Relaxed structures from a DFT study of an O vacancy near the interface of amorphous Al2O3 on amorphous InGa3Zn2O8

They can include metastable forms and reference structures, such as a clean host or a free molecule. Learned potentials proposed many of the starting structures, and made any amorphous part.

A periodic cell (Al104Ga60In20O315Zn40), relaxed in HSE06:
539
Lattice="11 11 0 -11 11 0 0 0 25.3497" pbc="T T T"
Ga -2.629 3.949 0.22
O 7.861 9.347 0.226
O -3.146 9.358 0.223
Ga -2.632 14.921 0.228
O 0.269 9.903 0.275
O 0.257 20.9 0.273
In 2.536 3.903 0.384
In 2.528 14.895 0.398
Zn -7.483 11.67 0.549
O -5.403 7.196 0.698
O 5.596 7.186 0.734
Zn -3.526 11.284 0.67
Zn 7.515 11.296 0.692
Zn 3.585 11.685 0.671
Ga -1.427 9.088 0.928
Ga 5.537 16.241 0.942
Ga -1.428 20.075 0.94
Ga 3.428 7.332 0.984
Ga -5.472 16.223 0.951
Ga 3.448 18.337 0.971
O -2.062 5.501 1.145
O 3.673 5.464 1.141
O -2.048 16.486 1.136
O 3.68 16.467 1.116
In -0.03 6.194 1.235
O 1.502 7.718 1.175
O -5.222 14.18 1.204
O 5.802 14.185 1.194
In -0.015 17.184 1.247
O 1.515 18.723 1.18
O -2.02 2.867 1.593
Zn -0.069 2.88 1.644
O -8.061 13.281 1.622
O -2.016 13.855 1.609
O 0.339 0.988 1.716
O -7.736 10.137 1.695
O 3.274 10.128 1.744
O 0.34 11.993 1.733
O 2.973 13.308 1.672
Zn -0.069 13.88 1.655
Zn -9.573 9.704 1.891
Zn 1.431 9.696 1.884
O -2.029 10.536 2.146
O 8.972 10.538 2.14
O -4.733 11.34 2.195
O 6.278 11.351 2.195
O 0.719 4.487 2.342
O -1.129 7.801 2.329
O 0.745 15.478 2.343
O -1.13 18.79 2.326
Ga -4.966 13.083 2.611
Ga 6.046 13.098 2.613
O -7.072 7.839 2.74
O -5.024 5.523 2.778
Zn -2.7 6.421 2.769
O 3.919 7.824 2.751
O -5.014 16.508 2.783
Zn -2.705 17.395 2.767
O -3.759 8.004 3.103
O 7.244 7.995 3.096
Ga -0.72 11.388 3.125
Ga 10.284 11.389 3.12
Zn -2.318 3.679 3.272
Ga -5.395 7.298 3.317
Ga 5.605 7.287 3.299
Zn -2.323 14.65 3.293
Ga -7.151 9.885 3.409
Ga -8.184 13.018 3.414
Ga 3.841 9.882 3.454
In -3.715 10.01 3.473
In 7.281 10.002 3.471
Ga 2.825 13.023 3.455
O 0.369 9.845 3.591
O 0.364 20.844 3.586
O -6.362 13.54 3.844
O 0.945 6.736 3.895
O -3.736 13.426 3.946
O 7.281 13.449 3.936
O 4.653 13.547 3.854
Zn -6.231 15.574 3.903
Zn 4.77 15.584 3.906
O 0.944 17.732 3.877
Ga -0.293 8.087 3.963
Ga -0.292 19.083 3.957
Ga 1.257 4.824 4.069
O -8.142 11.355 4.094
O 2.865 11.364 4.14
Ga 1.26 15.823 4.078
O -0.997 1.829 4.28
O -2.316 5.243 4.303
Zn 2.8 7.14 4.294
O -1.008 12.83 4.287
O -2.32 16.225 4.308
Zn 2.797 18.144 4.284
O -5.596 9.757 4.372
O 5.412 9.757 4.384
O 1.764 2.958 4.55
O 1.761 13.961 4.576
O 3.099 5.213 4.664
O 3.097 16.219 4.66
O -8.055 8.924 4.997
O 2.949 8.922 5.014
O -2.393 10.665 4.967
O 8.61 10.671 4.951
O -5.877 7.22 5.14
O 5.128 7.216 5.132
Zn 1.592 10.342 5.115
Zn -9.397 10.351 5.106
Ga -2.706 12.507 5.223
Ga 8.301 12.516 5.205
O -0.966 8.026 5.641
Ga -5.532 13.446 5.553
Ga 5.473 13.46 5.56
O -5.105 15.251 5.616
O 5.897 15.265 5.619
O -0.976 19.02 5.625
O 0.524 4.696 5.813
O 0.517 15.7 5.818
Zn -0.305 2.912 5.863
Ga -6.408 8.855 5.947
Zn -0.312 13.914 5.87
Ga 4.607 8.846 5.954
O -4.371 12.155 6.128
O 6.637 12.163 6.115
In -3.201 4.981 6.202
In -3.203 15.969 6.213
Zn 4.802 5.86 6.402
Zn 4.796 16.871 6.42
O -2.251 2.854 6.49
In 2.44 3.86 6.502
O -2.255 13.846 6.505
In 2.432 14.866 6.517
Zn -0.251 6.335 6.587
Zn -0.258 17.341 6.59
In -1.892 9.569 6.717
In 9.108 9.569 6.696
O 0.584 10.296 6.706
O -6.963 13.436 6.735
O 4.04 13.446 6.735
O 0.604 21.303 6.701
O -6.473 10.435 6.984
O 4.536 10.435 6.979
O -3.911 9.174 7.248
O 7.092 9.176 7.23
O 0.956 2.488 7.448
Ga -4.705 10.813 7.387
Ga 6.301 10.817 7.373
O -1.817 5.718 7.46
O 1.32 7.061 7.499
O 0.951 13.478 7.452
O -1.817 16.715 7.468
O 1.329 18.069 7.469
O -4.697 17.009 7.644
O 3.627 5.083 7.727
O -4.697 6.009 7.656
O 3.617 16.088 7.734
O -6.784 8.04 7.768
O 4.222 8.042 7.766
Ga 0.853 8.756 7.792
Zn -9.513 11.617 7.78
Zn 1.496 11.608 7.767
Ga 0.871 19.762 7.782
O -2.142 11.257 8.103
O 8.867 11.263 8.081
Ga -6.569 12.92 8.448
Ga 4.438 12.92 8.443
O -0.884 19.827 8.438
O -0.889 8.851 8.482
In -2.968 13.207 8.497
In 8.039 13.22 8.471
Zn 2.886 6.7 8.695
Ga -7.146 9.772 8.657
Ga 3.864 9.777 8.654
O -4.891 12.157 8.709
O 6.122 12.166 8.693
Zn 2.867 17.697 8.699
In -4.832 7.821 8.782
In 6.174 7.819 8.768
O -8.959 9.503 8.946
O 2.046 9.51 8.92
O -7.86 11.732 8.888
O 3.148 11.729 8.874
Ga -5.565 15.828 8.934
Ga 5.448 15.83 8.949
O -3.888 14.986 9.047
O -3.877 3.99 9.069
Ga 0.373 2.759 9.223
Zn -2.221 5.142 9.236
Ga 0.365 13.736 9.225
Zn -2.223 16.117 9.238
O -1.354 3.22 9.519
O -1.354 14.214 9.542
O -5.539 9.694 9.634
O 5.48 9.699 9.619
O 4.484 14.296 9.648
O 0.267 0.886 9.695
O 0.257 11.872 9.71
O -6.519 14.294 9.658
Ga -1.412 10.95 9.812
Ga 9.6 10.964 9.783
O 1.619 3.96 9.852
Ga -1.506 7.92 9.933
O 1.605 14.944 9.855
Ga -1.503 18.894 9.879
O -6.132 6.294 9.971
O 4.855 6.295 9.954
O -3.219 7.303 9.971
O -3.219 18.296 9.954
O -0.917 6.25 10.352
Zn 1.934 11.039 10.358
Zn -9.06 11.068 10.385
O -0.923 17.233 10.352
Zn -4.732 11.246 10.581
Zn 6.291 11.246 10.559
O -2.794 12.019 10.578
O 8.22 12.018 10.566
O 2.128 17.894 10.64
O 2.156 6.92 10.667
Ga 3.083 3.345 10.848
Ga 3.085 14.341 10.835
O -1.208 20.473 10.938
O -1.214 9.481 11.004
In 0.753 5.435 11.18
In 0.728 16.386 11.188
O 2.992 9.802 11.347
O -8.037 9.82 11.389
O 2.451 12.74 11.514
O -8.556 12.759 11.566
In -1.86 2.616 11.656
In -1.846 13.596 11.693
Zn -3.188 17.31 11.735
Zn -3.178 6.327 11.756
Ga 4.406 6.377 11.753
Ga 4.428 17.363 11.771
Ga 2.205 8.298 11.937
Ga 2.205 19.273 11.893
O -0.038 3.589 11.988
O 3.577 15.653 12.047
O 3.563 4.667 12.055
O -5.688 12.013 12.101
O 5.333 12.025 12.071
O -0.015 14.526 12.065
O -2.804 15.458 12.14
O -2.805 4.467 12.156
O -4.936 6.925 12.421
O 6.054 6.926 12.397
Zn 3.685 11.163 12.532
Zn -7.319 11.129 12.61
O -0.682 1.147 12.824
O -0.703 12.051 12.824
Ga 1.073 12.527 12.793
Ga -1.148 20.076 12.768
Ga 1.109 1.546 12.874
Ga -1.146 9.11 12.865
O -2.52 18.853 12.93
O 3.498 7.471 13.007
O -2.511 7.861 12.97
O 0.629 8.327 13.013
O 3.487 18.462 12.996
O 0.621 19.303 12.959
O 0.634 5.658 13.303
O 0.697 16.616 13.279
Ga -4.803 12.859 13.434
Ga 6.198 12.86 13.419
Ga 6.727 8.252 13.527
O 1.981 11.053 13.514
Ga -4.267 8.25 13.561
O -9.03 11.073 13.604
O -2.958 13.103 13.621
O 8.04 13.116 13.618
Al 0.064 4.067 13.707
O -4.985 14.67 13.695
O 6.001 14.667 13.699
Al -3.173 4.1 13.845
Zn 4.148 4.16 13.789
O -4.451 10.04 13.816
O 6.586 10.045 13.793
Al 0.16 15.044 13.833
Al -3.156 15.093 13.834
Zn 4.126 15.141 13.789
O 1.384 13.781 14.041
O 1.306 2.879 14.088
Al 0.736 18.038 14.239
Al 0.711 7.063 14.302
O 9.73 10.052 14.318
O -1.276 10.024 14.456
O -1.451 4.04 14.606
Ga -1.546 11.943 14.587
Ga 9.456 11.984 14.561
O -1.45 15.018 14.59
O -3.495 5.616 14.803
Al -7.256 7.504 14.846
Al 3.76 7.503 14.846
O -3.471 16.614 14.797
O 4.243 5.722 15.041
O 4.212 16.709 15.038
O -5.227 7.619 15.109
O 5.824 7.627 15.106
O -7.651 9.295 15.136
O 3.414 9.309 15.097
Al 2.047 10.476 15.149
O -5.472 12.374 15.142
O 5.556 12.364 15.134
O -0.665 18.287 15.238
O 2.112 6.792 15.281
Al -9.004 10.479 15.252
Al 6.524 10.851 15.328
O 2.094 17.804 15.278
O -0.66 7.289 15.352
Al -4.524 10.849 15.352
O 3.33 3.447 15.516
O 3.329 14.431 15.525
Al -5.112 5.8 15.644
Al -5.082 16.806 15.638
Al -2.201 17.499 15.746
Al -1.031 20.01 15.746
Al -2.228 6.509 15.758
Al 1.519 13.51 15.82
O -0.442 1.922 15.876
Al 1.466 2.534 15.87
Al 2.585 5.135 15.898
O -2.92 11.382 15.916
O 8.131 11.361 15.916
O -0.419 12.907 15.88
O 0.847 15.291 15.868
Al 2.547 16.13 15.87
Al -1.018 9.004 15.965
O 0.725 9.655 16.036
O 0.888 4.295 16.129
O -2.713 8.236 16.103
O -8.7 11.988 16.089
O 2.345 11.955 16.053
O -2.65 19.25 16.108
O 0.604 20.697 16.134
Al -6.173 13.717 16.194
Al 4.84 13.704 16.177
Al -1.125 3.576 16.405
Al -1.108 14.579 16.378
O -5.264 9.805 16.538
O 5.8 9.814 16.527
O -5.121 15.143 16.499
O 5.864 15.136 16.495
Al 6.667 8.238 16.747
Al 4.133 9.372 16.733
Al -4.387 8.229 16.752
Al -6.928 9.35 16.779
O -1.96 5.184 16.936
O -1.917 16.194 16.934
O -2.836 2.865 16.961
O -6.906 7.634 17.027
O 4.117 7.66 17.005
O -2.808 13.883 16.959
O -4.251 6.389 17.179
O -4.204 17.399 17.168
Al -3.612 4.414 17.372
Al -3.589 15.425 17.365
Al -2.938 12.222 17.478
Al 8.098 12.203 17.493
O 2.718 5.33 17.635
O -8.114 10.2 17.639
O 2.979 10.203 17.649
O 2.642 16.295 17.613
O 4.418 12.941 17.667
O -6.612 12.96 17.682
O 1.624 2.562 17.845
Al 1.225 9.634 17.765
O 1.649 13.575 17.771
Al 2.789 12.032 17.917
Al 1.134 20.634 17.907
Al -8.254 12.037 17.956
O -0.717 9.135 18.09
O -0.616 3.482 18.226
Al 1.26 4.372 18.24
Al 2.96 7 18.157
O 1.497 7.976 18.238
O -0.561 14.489 18.201
Al 2.926 17.964 18.16
O 1.477 18.936 18.246
O -4.367 11.624 18.318
O 6.662 11.614 18.342
Al 1.286 15.338 18.376
O -0.633 20.158 18.441
O -4.086 8.547 18.477
O 6.958 8.549 18.476
O -1.528 11.832 18.475
Al 0.035 12.815 18.525
Al 0.024 1.845 18.635
O 0.203 5.762 18.56
O 1.006 11.223 18.577
O 9.466 11.847 18.557
O -10.003 11.263 18.701
O 0.234 16.736 18.688
Al -3.66 6.849 18.933
Al -0.155 7.454 18.947
Al -3.643 17.843 18.937
Al -1.44 5.082 18.95
Al -1.432 16.066 18.983
Al -0.159 18.458 19.042
O -3.402 4.799 19.086
O -1.916 6.89 19.072
O -3.388 15.785 19.084
O -1.906 17.857 19.099
Al -5.762 12.55 19.217
Al 5.251 12.551 19.213
Al -1.438 10.264 19.334
Al -4.532 10.078 19.408
Al 6.512 10.075 19.4
Al 9.612 10.338 19.513
O -6.204 9.37 19.64
O 4.853 9.373 19.668
O -7.478 11.909 19.668
O 3.519 11.935 19.67
O 3.564 6.834 19.786
O 3.561 17.789 19.779
O 1.95 4.301 20.042
O 6.058 6.448 20.079
O -4.942 6.455 20.099
O -4.952 13.927 20.132
O 6.056 13.931 20.122
O 2.009 15.233 20.084
O -2.925 10.08 20.212
O 0.586 12.909 20.241
O 8.079 10.068 20.292
O 0.499 1.956 20.356
Al 1.089 11.161 20.469
Al -4.774 15.71 20.522
Al 6.244 15.717 20.522
Al -6 7.847 20.623
Al 5 7.836 20.637
O -8.874 9.688 20.563
O 2.204 9.755 20.589
Al -9.852 11.24 20.628
O -5.132 11.479 20.616
O 5.851 11.484 20.636
O -1.131 4.74 20.673
O 0.28 7.517 20.667
Al -7.195 10.429 20.677
Al 3.88 10.469 20.679
O -1.136 15.689 20.709
Al 3.027 5.512 20.803
O -0.456 10.339 20.763
Al 3.046 16.495 20.833
O 0.233 18.498 20.771
O -0.452 21.513 20.991
Al 1.402 3.113 21.243
Al 1.419 14.026 21.253
O 4.46 4.625 21.387
O 4.472 15.602 21.405
Al 0.135 5.854 21.528
Al 1.821 8.162 21.528
Al -4.337 12.838 21.478
Al 6.671 12.861 21.466
Al 1.804 19.143 21.541
O -4.662 8.626 21.58
O 6.328 8.553 21.644
Al 0.136 16.8 21.565
O 1.895 6.277 21.919
O -7.326 8.226 21.87
O 3.682 8.223 21.885
Al 7.669 9.541 21.93
Al -3.299 9.6 21.881
O 1.9 17.254 21.93
O -3.724 4.885 22.033
O -2.665 13.357 21.977
O 8.341 13.352 21.976
O -3.743 15.886 22.04
Al -2.024 4.257 22.149
Al -2.068 15.201 22.158
O 1.104 11.415 22.265
O 2.792 13.439 22.258
O -8.251 13.534 22.274
O 0.484 4.045 22.394
O -6.99 10.943 22.445
O 0.541 14.989 22.402
O 4.019 10.935 22.483
Al -0.283 10.192 22.581
O -1.813 9.078 22.711
Al -6.779 14.408 22.664
Al 4.232 14.382 22.662
Al -0.402 21.062 22.687
O -1.142 6.066 22.754
Al -8.564 11.783 22.814
O 5.722 13.447 22.848
O -5.293 13.462 22.844
O -1.125 16.98 22.818
O -1.855 19.976 22.754
O -3.796 11.11 22.858
O 7.215 11.061 22.893
O 0.903 8.843 23.032
Al 2.577 11.815 23.039
O 0.918 19.888 23.06
Al -4.35 5.782 23.434
O -5.913 6.425 23.413
Al 8.526 12.346 23.44
O 5.062 6.399 23.458
Al -1.679 7.499 23.541
Al -6.709 7.941 23.468
Al 4.287 7.927 23.483
Al -5.55 10.832 23.489
Al 5.472 10.812 23.529
Al -2.473 12.374 23.469
Al -4.377 16.757 23.453
Al -1.697 18.401 23.597
O 10.074 11.468 23.806
O -1.679 3.804 23.942
O -0.965 11.491 23.864
O -1.677 14.731 23.944
O -3.348 7.127 24.024
Al 0.087 3.982 24.066
O -5.544 9.168 24.127
Al 0.085 14.973 24.065
O -3.365 18.082 24.069
O 5.456 9.151 24.158
O -6.864 14.518 24.426
O 4.121 14.484 24.419
O -8.909 11.534 24.528
O 2.956 8.034 24.638
O 2.958 19.026 24.624
O 2.153 11.551 24.69
O -4.306 4.597 24.824
Al 1.122 8.402 24.775
Al -5.237 13.593 24.767
Al 5.78 13.593 24.767
O -4.305 15.579 24.838
Al 1.137 19.402 24.799
O -5.822 11.861 24.899
O 5.183 11.866 24.911
O -3.423 12.911 24.874
O 7.606 12.895 24.857
O 0.971 5.152 25.018
O -0.664 7.715 24.984
Al -4.362 8.202 25.04
O 0.967 16.153 25.015
O -0.648 18.701 24.99
O 0.539 2.593 25.054
Al 6.636 8.183 25.074
O 0.574 13.601 25.068
Al 0.448 0.756 25.195
Al 0.441 11.757 25.214
